Relaxed structures from a DFT study of a vacancy of Si in Si2N2O (Cmc21)

They can include metastable forms and reference structures, such as a clean host or a free molecule. Learned potentials proposed many of the starting structures, and made any amorphous part.

A periodic cell (N64O32Si63, charge -4), relaxed in HSE06:
159
Lattice="4.4423 8.2515 -9.7118 -4.4423 -8.2515 -9.7118 -13.327 -2.7505 0" pbc="T T T"
N -1.914 -0.726 -18.686
Si -11.756 -3.582 -16.993
Si -10.489 -0.821 -16.985
Si -7.329 -0.813 -16.995
Si -1.565 -0.819 -16.992
O -13.313 -3.957 -16.782
O -8.908 -1.131 -16.76
N -6.423 -2.082 -16.255
N -2.495 -2.087 -16.253
N -1.901 0.669 -16.271
N -11.393 -2.076 -16.234
N -6.982 0.699 -16.233
Si -10.44 -4.656 -14.569
Si -7.287 -4.689 -14.584
Si -11.809 -1.929 -14.559
Si -6.021 -1.931 -14.581
Si -2.852 -1.925 -14.567
Si -10.555 0.832 -14.557
Si -7.395 0.816 -14.571
Si -1.655 0.843 -14.536
O -4.449 -1.626 -14.363
O -8.859 -4.369 -14.347
O -8.973 1.108 -14.334
O -0.029 1.092 -14.326
N -2.634 1.96 -13.976
N -10.843 -6.146 -13.806
N -2.529 -3.465 -13.822
N -11.32 -3.405 -13.802
N -6.388 -3.439 -13.814
N -1.884 -0.762 -13.84
N -10.901 -0.674 -13.796
N -6.978 -0.699 -13.83
N -6.554 2.061 -13.785
Si -3.463 2.724 -12.85
Si -1.535 4.751 -12.211
Si -10.451 -6.309 -12.135
Si -7.303 -6.315 -12.125
Si -11.753 -3.607 -12.139
Si -6.021 -3.584 -12.127
Si -2.865 -3.572 -12.138
Si -10.5 -0.843 -12.134
Si -7.339 -0.844 -12.149
Si -1.515 -0.805 -12.144
Si -6.103 1.93 -12.135
Si 1.513 4.668 -12.112
O -13.27 -4.095 -12.005
O -4.522 1.762 -11.961
O -8.879 -6.656 -11.933
O -4.443 -3.898 -11.904
O -8.918 -1.175 -11.925
O -0.006 4.343 -11.694
N -2.647 3.607 -11.542
N -15.278 -7.581 -11.379
N -11.387 -7.527 -11.37
N -10.773 -4.802 -11.367
N -6.929 -4.822 -11.36
N -11.416 -2.088 -11.357
N -6.388 -2.058 -11.406
N -2.455 -2.096 -11.39
N -1.729 0.607 -11.368
N -10.829 0.679 -11.39
N -6.979 0.659 -11.378
N 1.932 6.184 -11.386
N -6.516 3.419 -11.349
Si -2.889 3.539 -9.858
Si -1.518 0.797 -9.782
Si -16.197 -10.173 -9.711
Si -6.033 -7.451 -9.715
Si -14.913 -7.408 -9.706
Si -11.749 -7.399 -9.694
Si -10.405 -4.67 -9.69
Si -11.76 -1.944 -9.669
Si -5.975 -1.914 -9.727
Si -2.836 -1.889 -9.732
Si -10.459 0.814 -9.717
Si -7.321 0.816 -9.704
Si -6.035 3.57 -9.719
Si -1.576 6.332 -9.713
Si 1.567 6.315 -9.706
Si -7.257 -4.69 -9.625
O -13.334 -7.105 -9.457
O -4.445 -7.128 -9.506
O -8.845 -4.338 -9.477
O -4.411 -1.527 -9.53
O -8.892 1.151 -9.468
O -4.461 3.848 -9.497
O 0.002 6.627 -9.411
O 0.037 1.133 -9.301
N -6.979 -6.263 -8.997
N -6.297 -3.409 -9.003
N -2.515 -3.424 -8.959
N -10.8 -0.694 -8.959
N -6.926 -0.677 -8.964
N -6.414 2.072 -8.951
N -2.454 2.074 -9.016
N -1.995 4.808 -9.005
N 1.943 4.798 -8.964
N -15.29 -8.922 -8.95
N -11.375 -8.913 -8.942
N -10.836 -6.158 -8.916
N -11.324 -3.44 -8.914
N -1.91 -0.696 -8.919
N -6.918 4.834 -8.945
Si -2.83 1.916 -7.353
Si -2.917 -3.564 -7.286
Si -10.432 -0.822 -7.284
Si -7.269 -0.819 -7.277
Si -1.514 -0.842 -7.279
Si -5.991 1.932 -7.292
Si -1.602 4.667 -7.339
Si 1.558 4.673 -7.293
Si -10.4 -6.342 -7.241
Si -7.313 -6.291 -7.234
Si -11.671 -3.603 -7.232
Si -6.096 -3.599 -7.246
O -8.883 -6.819 -7.084
O -4.412 1.613 -7.096
O -0.023 4.365 -7.087
O -13.256 -3.909 -6.999
O -4.469 -3.851 -7.026
O -8.86 -1.086 -7.046
N -7.142 -4.742 -6.807
N -15.334 -7.579 -6.522
N -11.328 -2.072 -6.511
N -2.422 -2.094 -6.518
N -6.346 -2.015 -6.549
N -10.862 0.67 -6.529
N -6.922 0.714 -6.533
N -1.921 0.679 -6.538
N -6.358 3.445 -6.532
N -2.478 3.415 -6.545
N -10.7 -4.813 -6.446
Si -11.739 -1.921 -4.852
Si -5.953 -1.915 -4.857
Si -2.885 -1.884 -4.877
Si -10.462 0.829 -4.86
Si -7.305 0.846 -4.86
Si -1.554 0.831 -4.866
O -4.39 -1.346 -4.76
Si -10.407 -4.701 -4.721
O -8.89 1.17 -4.654
O 0.017 1.191 -4.64
N -11.421 -3.425 -4.096
N -2.582 -3.412 -4.086
N -6.122 -3.327 -4.094
N -10.807 -0.685 -4.095
N -1.894 -0.686 -4.115
N -6.915 -0.629 -4.104
N -2.475 2.068 -4.096
O -9.007 -4.506 -3.95
Si -11.782 -3.561 -2.422
Si -10.428 -0.825 -2.423
Si -7.27 -0.803 -2.439
Si -1.59 -0.827 -2.435
O -13.35 -3.867 -2.168
O -8.856 -1.117 -2.182
N -11.357 -2.066 -1.667
N -6.329 -1.981 -1.656
N -1.954 0.671 -1.688

A periodic cell (N64O32Si63, charge -2), relaxed in HSE06:
159
Lattice="4.4423 8.2515 -9.7118 -4.4423 -8.2515 -9.7118 -13.327 -2.7505 0" pbc="T T T"
N -1.963 -0.688 -18.675
Si -11.772 -3.546 -17.031
Si -10.448 -0.84 -17.028
Si -1.594 -0.835 -17.002
Si -7.371 -0.861 -16.908
O -13.341 -3.905 -16.799
O -8.946 -1.36 -16.792
N -11.49 -2.005 -16.315
N -7.123 0.621 -16.269
N -6.412 -2.131 -16.189
N -2.502 -2.079 -16.243
N -2.001 0.66 -16.233
Si -7.326 0.809 -14.664
Si -10.449 -4.547 -14.609
Si -2.882 -1.932 -14.571
Si -11.822 -1.838 -14.641
Si -10.415 0.833 -14.566
Si -1.615 0.838 -14.569
Si -7.316 -4.658 -14.524
Si -6.026 -1.924 -14.539
O -8.878 -4.255 -14.36
O -0.059 1.233 -14.358
O -4.444 -1.618 -14.317
O -8.881 1.145 -14.204
N -11.458 -3.339 -13.954
N -6.398 2.079 -13.895
N -2.511 -3.435 -13.805
N -10.851 -0.671 -13.843
N -6.907 -0.67 -13.785
N -1.964 -0.678 -13.82
N -2.525 2.08 -13.81
N -10.944 -5.908 -13.682
N -6.386 -3.434 -13.748
N -11.028 -5.257 -12.316
Si -11.786 -3.665 -12.306
Si -10.461 -0.899 -12.174
Si -6.042 1.935 -12.219
Si 1.579 4.643 -12.154
Si -6.027 -3.554 -12.073
Si -2.874 -3.584 -12.125
Si -7.305 -0.804 -12.139
Si -1.594 -0.83 -12.146
Si -2.9 1.91 -12.142
Si -1.579 4.652 -12.126
Si -7.328 -6.309 -12.043
O -13.35 -3.884 -11.937
O -4.448 -3.904 -11.851
O -8.876 -1.147 -11.922
O -4.474 1.607 -11.936
O 0 4.348 -11.925
O -8.85 -6.669 -11.62
N -15.244 -7.568 -11.386
N -11.297 -2.226 -11.45
N -2.494 -2.076 -11.372
N -10.866 0.616 -11.404
N -6.939 0.705 -11.386
N -2.01 0.654 -11.382
N -6.386 3.431 -11.418
N -2.483 3.396 -11.372
N 1.969 6.156 -11.386
N -6.99 -4.771 -11.301
N -6.379 -2.032 -11.333
N -11.426 -7.706 -11.238
Si -10.376 -6.362 -11.169
Si -16.15 -10.191 -9.757
Si -11.746 -2.033 -9.754
Si -14.883 -7.415 -9.703
Si -5.96 -7.446 -9.715
Si -5.984 -1.863 -9.667
Si -2.837 -1.897 -9.691
Si -10.473 0.782 -9.735
Si -7.32 0.85 -9.716
Si -1.531 0.839 -9.73
O 0.017 1.271 -9.676
Si -2.852 3.545 -9.697
Si -6.007 3.569 -9.742
Si -1.595 6.288 -9.672
Si 1.564 6.308 -9.719
Si -11.783 -7.53 -9.555
Si -7.274 -4.652 -9.592
O -4.389 -7.172 -9.497
O -8.9 1.147 -9.506
O -4.431 3.859 -9.496
O -0.01 6.62 -9.483
N -10.658 -6.23 -9.442
O -4.404 -1.533 -9.446
O -13.334 -7.104 -9.344
N -15.271 -8.928 -8.991
O -8.786 -4.473 -9.013
N -11.557 -3.456 -8.984
N -2.495 -3.421 -8.956
N -10.818 -0.719 -8.992
N -6.902 4.822 -8.982
N 1.945 4.799 -8.968
N -11.433 -9.052 -8.882
N -6.748 -6.154 -8.941
N -6.329 -3.374 -8.916
N -1.872 -0.673 -8.937
N -6.904 -0.618 -8.892
N -2.485 2.043 -8.934
N -6.416 2.091 -8.944
N -1.927 4.765 -8.926
Si -9.866 -5.41 -8.136
Si -11.802 -3.506 -7.376
O -8.857 -6.453 -7.321
Si -7.251 -6.299 -7.312
Si -2.828 -3.569 -7.274
Si -10.462 -0.826 -7.313
Si -2.869 1.914 -7.264
Si -6.023 1.965 -7.269
Si 1.578 4.661 -7.292
Si -5.971 -3.528 -7.242
Si -7.301 -0.752 -7.21
Si -1.538 -0.817 -7.243
Si -1.568 4.647 -7.246
O -4.402 -3.86 -7.004
O -8.874 -1.092 -7.024
O -4.452 1.626 -7.048
O 0.013 4.332 -7.029
O -13.327 -3.874 -6.875
N -10.7 -4.689 -6.76
N -6.362 3.494 -6.563
N -15.216 -7.566 -6.543
N -6.847 -4.812 -6.507
N -2.488 -2.06 -6.52
N -11.429 -2.001 -6.545
N -6.383 -2.022 -6.483
N -10.798 0.7 -6.538
N -1.977 0.678 -6.485
N -2.469 3.395 -6.477
N -6.919 0.763 -6.405
Si -10.447 -4.714 -5.042
Si -7.312 -4.659 -4.863
Si -11.78 -1.926 -4.886
Si -10.464 0.823 -4.855
Si -6.019 -1.881 -4.808
Si -2.869 -1.927 -4.85
Si -1.604 0.842 -4.812
O -8.888 -4.359 -4.703
Si -7.305 0.942 -4.696
O -4.437 -1.61 -4.591
O -0.028 1.155 -4.576
O -8.906 1.143 -4.526
N -11.373 -3.463 -4.194
N -6.424 -3.402 -4.077
N -2.494 -3.436 -4.112
N -10.862 -0.678 -4.11
N -1.97 -0.677 -4.083
N -6.885 -0.609 -4.033
N -2.559 2.074 -4.027
Si -11.734 -3.595 -2.509
Si -10.449 -0.831 -2.453
Si -7.309 -0.856 -2.38
Si -1.559 -0.837 -2.428
O -13.309 -3.907 -2.235
O -8.891 -1.202 -2.239
N -11.368 -2.087 -1.723
N -1.907 0.681 -1.669
N -6.409 -2.124 -1.636

A periodic cell (N64O32Si63, charge -1, net moment 1 μB), relaxed in HSE06:
159
Lattice="4.4423 8.2515 -9.7118 -4.4423 -8.2515 -9.7118 -13.327 -2.7505 0" pbc="T T T"
N -1.949 -0.686 -18.676
Si -11.754 -3.558 -16.992
Si -7.34 -0.859 -16.967
Si -10.479 -0.799 -17.006
Si -1.571 -0.822 -17.006
O -13.326 -3.897 -16.768
O -8.922 -1.114 -16.669
N -11.436 -2.019 -16.285
N -6.911 0.689 -16.309
N -1.966 0.685 -16.256
N -6.406 -2.098 -16.221
N -2.481 -2.07 -16.245
Si -5.998 -1.93 -14.565
Si -2.855 -1.919 -14.574
Si -11.808 -1.84 -14.621
Si -10.455 0.845 -14.591
Si -7.291 0.835 -14.632
Si -1.599 0.852 -14.585
Si -7.303 -4.672 -14.544
Si -10.43 -4.555 -14.541
O -8.851 -4.241 -14.356
O -8.873 1.143 -14.402
O -0.044 1.251 -14.361
O -4.426 -1.593 -14.34
N -11.438 -3.325 -13.913
N -6.345 -3.439 -13.805
N -2.479 -3.423 -13.815
N -10.849 -0.651 -13.833
N -6.913 -0.664 -13.834
N -1.935 -0.666 -13.826
N -6.4 2.075 -13.832
N -2.532 2.081 -13.821
N -10.901 -5.89 -13.562
Si -11.744 -3.679 -12.268
N -10.88 -5.19 -12.187
Si -10.463 -0.877 -12.171
Si -7.306 -0.811 -12.162
Si -6.023 1.925 -12.155
Si -7.282 -6.367 -12.1
Si -5.982 -3.573 -12.131
Si -2.84 -3.568 -12.141
Si -1.562 -0.823 -12.15
Si -2.887 1.92 -12.15
Si 1.565 4.647 -12.143
Si -1.588 4.671 -12.14
O -8.879 -1.121 -11.952
O -13.32 -3.888 -11.914
O -4.408 -3.855 -11.887
O -4.456 1.59 -11.914
O -0.01 4.331 -11.937
O -8.767 -6.753 -11.595
N -15.25 -7.563 -11.383
N -6.83 -4.854 -11.413
N -11.291 -2.202 -11.414
N -6.419 -2.064 -11.381
N -2.493 -2.054 -11.386
N -10.879 0.618 -11.383
N -6.935 0.686 -11.376
N -1.973 0.674 -11.397
N -6.37 3.428 -11.382
N -2.5 3.415 -11.383
N 1.958 6.152 -11.378
N -11.286 -7.593 -11.246
Si -10.055 -6.047 -10.822
O -9.076 -4.744 -10.044
Si -7.468 -4.723 -9.821
Si -11.759 -1.956 -9.77
Si -16.186 -10.178 -9.718
Si -11.825 -7.567 -9.673
Si -14.909 -7.418 -9.704
Si -5.999 -7.424 -9.719
Si -6.111 -1.928 -9.69
Si -2.917 -1.931 -9.722
Si -10.471 0.796 -9.72
Si -7.316 0.846 -9.699
Si -1.592 0.814 -9.729
Si -6.008 3.577 -9.702
Si -2.86 3.557 -9.707
Si -1.582 6.286 -9.692
Si 1.564 6.316 -9.708
O -0.01 1.147 -9.569
O -4.427 -7.118 -9.453
O -4.509 -1.698 -9.464
O -8.901 1.142 -9.501
O -4.432 3.879 -9.46
O -13.358 -7.127 -9.366
O -0.008 6.634 -9.445
N -10.734 -6.38 -9.142
N -15.276 -8.931 -8.967
N -6.931 -6.171 -8.981
N -11.637 -3.466 -8.972
N -6.656 -3.409 -8.957
N -2.519 -3.428 -8.969
N -10.828 -0.726 -8.967
N -1.995 -0.682 -8.957
N -6.921 4.825 -8.955
N 1.941 4.797 -8.955
N -11.493 -9.087 -8.923
N -6.926 -0.623 -8.887
N -2.495 2.049 -8.95
N -6.418 2.091 -8.919
N -1.907 4.76 -8.944
Si -10.443 -6.318 -7.458
Si -7.313 -6.315 -7.316
Si -11.795 -3.586 -7.274
Si -2.937 -3.568 -7.309
Si -6.119 -3.547 -7.312
Si -10.462 -0.832 -7.279
Si -1.615 -0.835 -7.283
Si -2.87 1.919 -7.275
Si -1.561 4.652 -7.267
Si 1.582 4.67 -7.276
O -4.526 -3.857 -7.162
Si -7.303 -0.734 -7.191
Si -6.019 1.964 -7.237
O -8.885 -6.609 -7.094
O -13.37 -3.895 -7.022
O -8.881 -1.078 -7.018
O -4.444 1.624 -7.046
O 0.014 4.357 -7.012
N -10.849 -4.839 -6.596
N -15.341 -7.552 -6.538
N -6.955 -4.817 -6.526
N -11.37 -2.081 -6.515
N -2.541 -2.073 -6.532
N -6.422 -2.038 -6.497
N -10.822 0.68 -6.517
N -1.969 0.668 -6.516
N -2.467 3.406 -6.504
N -6.358 3.483 -6.507
N -6.903 0.767 -6.37
Si -10.473 -4.686 -4.911
Si -7.335 -4.657 -4.862
Si -11.755 -1.917 -4.846
Si -6.031 -1.885 -4.822
Si -2.875 -1.927 -4.849
Si -10.428 0.829 -4.841
Si -1.587 0.822 -4.844
O -8.911 -4.341 -4.656
O -4.443 -1.629 -4.599
Si -7.261 0.968 -4.629
O -0.009 1.158 -4.621
O -8.876 1.166 -4.525
N -11.384 -3.442 -4.12
N -6.431 -3.408 -4.093
N -2.474 -3.425 -4.094
N -10.82 -0.681 -4.091
N -1.936 -0.697 -4.097
N -2.553 2.041 -4.088
N -6.861 -0.603 -4.03
Si -11.733 -3.586 -2.438
Si -1.54 -0.861 -2.426
Si -10.403 -0.823 -2.422
Si -7.223 -0.751 -2.351
O -13.296 -3.956 -2.203
O -8.831 -1.108 -2.188
N -11.353 -2.074 -1.681
N -1.846 0.656 -1.69
N -6.38 -2.099 -1.65

A periodic cell (N64O32Si63, charge +1, net moment 1 μB), relaxed in HSE06:
159
Lattice="4.4423 8.2515 -9.7118 -4.4423 -8.2515 -9.7118 -13.327 -2.7505 0" pbc="T T T"
N -1.949 -0.713 -18.679
Si -11.762 -3.574 -17.026
Si -10.454 -0.83 -17.009
Si -7.292 -0.776 -17.014
Si -1.589 -0.83 -17.003
O -13.337 -3.851 -16.754
O -8.863 -1.119 -16.841
N -11.355 -2.082 -16.259
N -6.379 -2.029 -16.26
N -2.482 -2.093 -16.25
N -6.956 0.732 -16.23
N -2.031 0.669 -16.242
Si -10.446 -4.669 -14.661
Si -7.321 -4.662 -14.585
Si -11.769 -1.953 -14.593
Si -5.996 -1.915 -14.583
Si -2.849 -1.926 -14.575
Si -1.587 0.825 -14.58
Si -10.465 0.787 -14.55
Si -7.319 0.834 -14.541
O -8.889 -4.304 -14.382
O -0.011 1.152 -14.389
O -4.423 -1.603 -14.341
O -8.894 1.121 -14.3
N -10.788 -6.186 -13.917
N -11.403 -3.473 -13.879
N -6.381 -3.428 -13.832
N -2.468 -3.428 -13.818
N -10.839 -0.736 -13.808
N -6.917 -0.678 -13.82
N -1.919 -0.688 -13.813
N -6.385 2.062 -13.775
N -2.494 2.067 -13.802
Si -10.579 -6.071 -12.208
Si -11.668 -3.827 -12.204
Si -5.985 -3.57 -12.163
Si -7.299 -0.841 -12.151
Si -7.391 -6.285 -12.133
Si -2.848 -3.562 -12.149
Si -10.449 -0.947 -12.146
Si -1.513 -0.845 -12.143
Si -6.002 1.908 -12.107
Si -2.851 1.925 -12.125
Si 1.562 4.608 -12.129
Si -1.584 4.714 -12.129
O -13.273 -3.991 -11.892
O -4.417 -3.87 -11.923
O -8.865 -1.171 -11.921
O -4.425 1.602 -11.866
O -0.021 4.37 -11.877
O -8.999 -6.301 -11.838
N -15.286 -7.563 -11.379
N -11.408 -7.408 -11.417
N -6.858 -4.825 -11.383
N -11.24 -2.315 -11.378
N -6.37 -2.074 -11.393
N -2.463 -2.065 -11.376
N -10.911 0.544 -11.374
N -6.937 0.662 -11.385
N -1.898 0.678 -11.39
N -6.402 3.428 -11.386
N -2.5 3.456 -11.383
N 1.984 6.11 -11.379
Si -11.824 -7.364 -9.768
Si -11.71 -2.054 -9.761
Si -16.217 -10.173 -9.728
Si -6.05 -7.458 -9.741
Si -14.956 -7.425 -9.707
Si -7.207 -4.673 -9.722
Si -5.995 -1.904 -9.726
Si -2.865 -1.916 -9.711
Si -10.488 0.726 -9.717
Si -7.338 0.801 -9.723
Si -1.545 0.811 -9.714
Si -6.026 3.57 -9.717
Si -2.867 3.595 -9.712
Si 1.592 6.271 -9.715
Si -1.553 6.382 -9.721
O -4.474 -7.123 -9.558
O -13.377 -7.111 -9.459
N -11.402 -4.759 -9.477
O -4.431 -1.568 -9.487
O 0.06 1.006 -9.502
O -8.921 1.071 -9.497
O -4.449 3.853 -9.458
O 0.026 6.622 -9.473
O -8.682 -4.095 -9.326
N -15.321 -8.926 -8.955
N -11.285 -8.789 -8.966
N -6.917 -6.187 -8.969
N -10.819 -0.819 -8.955
N -6.95 -0.703 -8.964
N -6.422 2.054 -8.989
N -2.415 2.094 -8.96
N 1.939 4.747 -8.964
N -6.955 4.821 -8.983
N -1.993 4.887 -8.963
N -11.153 -5.903 -8.89
N -6.322 -3.423 -8.941
N -2.526 -3.427 -8.941
N -1.947 -0.681 -8.934
N -11.46 -3.646 -8.84
Si -7.344 -6.317 -7.312
Si -2.882 -3.594 -7.264
Si -10.457 -0.858 -7.269
Si -7.318 -0.846 -7.292
Si -1.614 -0.83 -7.255
Si -6.01 1.906 -7.332
Si -2.854 1.934 -7.297
Si -1.583 4.703 -7.299
Si 1.565 4.653 -7.289
O -8.955 -6.601 -7.241
Si -10.514 -6.239 -7.22
Si -6.013 -3.585 -7.246
Si -11.799 -3.595 -7.09
O -4.431 1.602 -7.111
O -0.015 4.364 -7.062
O -13.362 -3.93 -6.986
O -4.45 -3.932 -7.006
O -8.888 -1.174 -7.022
N -6.935 0.668 -6.571
N -6.383 3.425 -6.606
N -15.27 -7.585 -6.517
N -6.969 -4.825 -6.517
N -11.409 -2.065 -6.488
N -6.389 -2.073 -6.518
N -2.52 -2.084 -6.511
N -10.845 0.652 -6.536
N -1.956 0.685 -6.512
N -2.491 3.445 -6.542
N -10.833 -4.793 -6.408
Si -10.442 0.828 -4.867
Si -7.296 0.834 -4.905
Si -7.31 -4.672 -4.832
Si -2.879 -1.953 -4.834
Si -11.781 -1.896 -4.803
Si -6.016 -1.913 -4.846
Si -1.605 0.828 -4.831
Si -10.445 -4.662 -4.746
O -8.869 1.15 -4.651
O -4.444 -1.615 -4.59
O -0.03 1.165 -4.58
O -8.877 -4.346 -4.548
N -2.506 -3.472 -4.088
N -11.407 -3.417 -4.068
N -6.396 -3.417 -4.091
N -10.82 -0.671 -4.09
N -6.926 -0.652 -4.11
N -1.954 -0.7 -4.097
N -2.56 2.068 -4.099
Si -11.774 -3.565 -2.397
Si -10.438 -0.809 -2.418
Si -1.612 -0.841 -2.421
Si -7.289 -0.734 -2.441
O -8.855 -1.066 -2.17
O -13.354 -3.821 -2.145
N -11.345 -2.062 -1.671
N -6.379 -1.993 -1.679
N -2.101 0.649 -1.676

A periodic cell (N64O32Si63), relaxed in HSE06:
159
Lattice="4.4423 8.2515 -9.7118 -4.4423 -8.2515 -9.7118 -13.327 -2.7505 0" pbc="T T T"
N -1.944 -0.699 -18.679
Si -11.755 -3.573 -17.024
Si -10.449 -0.826 -17.008
Si -7.284 -0.766 -17.01
Si -1.584 -0.816 -17.006
O -13.33 -3.849 -16.757
O -8.857 -1.114 -16.839
N -11.345 -2.081 -16.255
N -6.375 -2.024 -16.255
N -2.469 -2.089 -16.249
N -6.949 0.741 -16.234
N -2.024 0.674 -16.24
Si -10.442 -4.672 -14.657
Si -7.309 -4.659 -14.576
Si -11.76 -1.953 -14.588
Si -5.991 -1.915 -14.575
Si -2.841 -1.922 -14.575
Si -1.58 0.827 -14.583
Si -10.456 0.791 -14.549
Si -7.307 0.837 -14.545
O -8.883 -4.312 -14.389
O -0.002 1.148 -14.385
O -4.415 -1.6 -14.345
O -8.884 1.124 -14.301
N -10.799 -6.182 -13.916
N -11.39 -3.471 -13.873
N -6.377 -3.423 -13.824
N -2.464 -3.426 -13.817
N -10.833 -0.731 -13.806
N -6.907 -0.672 -13.818
N -1.91 -0.687 -13.81
N -6.377 2.065 -13.772
N -2.48 2.07 -13.798
Si -10.562 -6.075 -12.203
Si -11.648 -3.83 -12.195
Si -7.384 -6.266 -12.12
Si -6.008 -3.583 -12.137
Si -2.859 -3.561 -12.148
Si -10.442 -0.943 -12.144
Si -7.285 -0.84 -12.145
Si -1.502 -0.848 -12.141
Si -5.993 1.91 -12.106
Si -2.838 1.927 -12.124
Si 1.573 4.618 -12.125
Si -1.578 4.72 -12.129
O -8.993 -6.381 -11.891
O -13.261 -3.992 -11.893
O -4.425 -3.872 -11.929
O -8.857 -1.154 -11.927
O -4.414 1.608 -11.865
O -0.012 4.382 -11.876
N -15.294 -7.564 -11.379
N -11.415 -7.404 -11.414
N -6.906 -4.807 -11.372
N -11.237 -2.308 -11.381
N -6.36 -2.067 -11.391
N -2.458 -2.065 -11.375
N -10.904 0.551 -11.372
N -6.928 0.667 -11.383
N -1.888 0.677 -11.387
N -6.392 3.431 -11.384
N -2.486 3.457 -11.379
N 1.993 6.12 -11.376
Si -11.826 -7.356 -9.763
Si -11.691 -2.065 -9.756
Si -16.217 -10.174 -9.726
Si -14.965 -7.423 -9.706
Si -6.059 -7.416 -9.729
Si -7.413 -4.617 -9.692
Si -5.994 -1.943 -9.712
Si -2.871 -1.91 -9.709
Si -10.478 0.729 -9.715
Si -7.325 0.792 -9.72
Si -1.529 0.81 -9.711
Si -6.018 3.569 -9.714
Si -2.855 3.595 -9.709
Si 1.603 6.285 -9.711
Si -1.549 6.388 -9.719
O -4.466 -7.131 -9.555
O -13.386 -7.123 -9.464
N -11.392 -4.764 -9.482
O -4.429 -1.543 -9.493
O 0.074 1.012 -9.503
O -8.91 1.074 -9.499
O -4.438 3.85 -9.458
O 0.031 6.62 -9.474
O -8.895 -4.288 -9.402
N -15.322 -8.926 -8.951
N -11.283 -8.787 -8.965
N -6.914 -6.165 -8.963
N -6.303 -3.446 -8.961
N -10.811 -0.815 -8.954
N -6.941 -0.706 -8.964
N -6.414 2.054 -8.987
N -2.402 2.095 -8.956
N -6.942 4.822 -8.98
N 1.951 4.755 -8.964
N -1.988 4.891 -8.96
N -11.179 -5.907 -8.881
N -2.529 -3.423 -8.938
N -1.934 -0.681 -8.932
N -11.47 -3.652 -8.844
Si -7.341 -6.306 -7.329
Si -6.011 -3.593 -7.29
Si -2.887 -3.591 -7.26
Si -10.446 -0.858 -7.27
Si -7.307 -0.855 -7.297
Si -1.602 -0.829 -7.252
Si -6.004 1.905 -7.329
Si -2.843 1.938 -7.293
Si -1.578 4.71 -7.294
Si 1.574 4.659 -7.29
O -8.946 -6.625 -7.198
Si -10.493 -6.228 -7.237
Si -11.786 -3.599 -7.099
O -4.422 1.609 -7.112
O -0.007 4.373 -7.065
O -13.353 -3.922 -6.972
O -4.445 -3.924 -6.978
O -8.881 -1.159 -7.01
N -6.924 0.665 -6.571
N -6.379 3.424 -6.604
N -15.264 -7.581 -6.516
N -6.957 -4.824 -6.516
N -11.399 -2.066 -6.491
N -6.381 -2.08 -6.523
N -2.51 -2.081 -6.508
N -10.845 0.653 -6.536
N -1.949 0.687 -6.509
N -2.481 3.449 -6.539
N -10.826 -4.793 -6.406
Si -6.01 -1.918 -4.856
Si -10.441 0.828 -4.868
Si -7.291 0.831 -4.907
Si -10.432 -4.663 -4.751
Si -7.296 -4.672 -4.841
Si -11.771 -1.9 -4.808
Si -2.871 -1.948 -4.831
Si -1.599 0.833 -4.826
O -8.867 1.144 -4.656
O -4.438 -1.616 -4.589
O -0.019 1.158 -4.584
O -8.864 -4.35 -4.542
N -2.495 -3.467 -4.084
N -11.391 -3.416 -4.067
N -6.39 -3.416 -4.088
N -10.819 -0.67 -4.09
N -6.918 -0.654 -4.111
N -1.949 -0.695 -4.092
N -2.539 2.075 -4.095
Si -11.764 -3.564 -2.398
Si -10.437 -0.807 -2.417
Si -1.604 -0.824 -2.413
Si -7.285 -0.728 -2.441
O -13.343 -3.826 -2.153
O -8.853 -1.063 -2.175
N -11.338 -2.063 -1.669
N -6.378 -1.99 -1.676
N -2.08 0.664 -1.674
